Relaxed structures: P63/mmc Zr(0001) on P-3m1 SnS2(0001)

4 cells of Zr(0001) on 3 of SnS2(0001), with [2-1-10] along [1-100]; the film is strained by −1.9% and −1.9% in the plane and +1.3% along its normal. The learned potential PET-MAD placed the film on the substrate, for up to three pairs of terminations. DFT then relaxed up to 6 Å on each side of the interface, with the rest of the substrate held and the rest of the film rigid, and the same atoms of each slab alone.

The interface (S24Sn12Zr20), relaxed in r2SCAN+rVV10:
56
Lattice="0 6.3461 0 -5.4959 -3.1731 0 0 0 48" pbc="T T F"
S -3.662 -2.113 6.877
S -5.494 1.06 6.877
S -1.83 1.06 6.877
Sn -5.494 -3.17 8.341
Sn -3.662 0.003 8.341
Sn -1.83 3.176 8.341
S -1.832 -1.055 9.805
S -3.664 2.118 9.805
S 0 2.118 9.805
S -3.664 -2.115 12.802
S -1.832 1.058 12.802
S 0 4.231 12.802
Sn -3.664 0 14.265
Sn 0 0 14.265
Sn -1.832 3.173 14.265
S -1.832 -1.058 15.729
S -3.664 2.115 15.729
S 0 2.115 15.729
S -3.664 -2.115 18.73
S -1.832 1.058 18.73
S 0 4.231 18.73
Sn -3.664 0 20.194
Sn 0 0 20.194
Sn -1.832 3.173 20.194
S -1.832 -1.058 21.657
S -3.664 2.115 21.657
S 0 2.115 21.657
S -1.845 1.07 24.621
S -0.011 4.237 24.578
S -3.647 4.225 24.652
Sn -3.69 0.022 26.073
Sn -1.796 3.175 26.102
Sn -0.014 6.334 26.066
S -1.904 -0.681 29.029
S -3.879 2.072 29.012
S -5.108 -1.43 29.204
Zr -3.035 3.982 30.387
Zr -0.199 5.703 30.812
Zr -3.001 0.783 30.916
Zr -0.397 2.568 31.244
Zr -3.925 2.395 33.41
Zr -3.921 -0.832 33.468
Zr -1.276 4.103 33.475
Zr -1.222 0.777 33.601
Zr -3.084 0.829 36.131
Zr -0.336 2.416 36.131
Zr -3.084 4.003 36.131
Zr -0.336 5.589 36.131
Zr -4.004 -0.766 38.765
Zr -1.256 0.82 38.765
Zr -4.004 2.407 38.765
Zr -1.256 3.993 38.765
Zr -3.105 0.814 41.216
Zr -0.357 2.4 41.216
Zr -3.105 3.987 41.216
Zr -0.357 5.573 41.216

The strained slab of P63/mmc Zr(0001) alone (Zr20), relaxed in r2SCAN+rVV10:
20
Lattice="0 6.3461 0 -5.4959 -3.1731 0 0 0 24" pbc="T T F"
Zr -3.07 0.875 6.894
Zr -0.322 2.461 6.894
Zr -3.07 4.048 6.894
Zr -0.322 5.635 6.894
Zr -3.994 -0.728 9.332
Zr -1.246 0.859 9.332
Zr -3.994 2.445 9.332
Zr -1.246 4.032 9.332
Zr -3.08 0.858 11.997
Zr -0.332 2.445 11.997
Zr -3.08 4.031 11.997
Zr -0.332 5.618 11.997
Zr -4 -0.738 14.631
Zr -1.252 0.849 14.631
Zr -4 2.436 14.631
Zr -1.252 4.022 14.631
Zr -3.102 0.842 17.082
Zr -0.354 2.429 17.082
Zr -3.102 4.016 17.082
Zr -0.354 5.602 17.082
